Relaxed surfaces of Cr3Ir2Au2 (I4/mmm)

Miller indices refer to the conventional cell with roughly a = 2.7 Å, c = 26.6 Å. A slab's termination, or an adsorbate's site, needn't be the most stable one. Unless it was free, the lattice is the bulk crystal's, which may come from another functional.

A (001) slab (4 Au, 6 Cr and 4 Ir atoms), relaxed in r2SCAN:
14
Lattice="3.9225 0 0 0 3.9249 0 0 0 25.538" pbc="T T F"
Au 0 0 7.2
Au 1.961 1.962 7.2
Cr 1.961 0 9.159
Cr 0 1.962 9.159
Ir 0 0 10.96
Ir 1.961 1.962 10.96
Cr 1.961 0 12.769
Cr 0 1.962 12.769
Ir 0 0 14.578
Ir 1.961 1.962 14.578
Cr 1.961 0 16.379
Cr 0 1.962 16.379
Au 0 0 18.338
Au 1.961 1.962 18.338
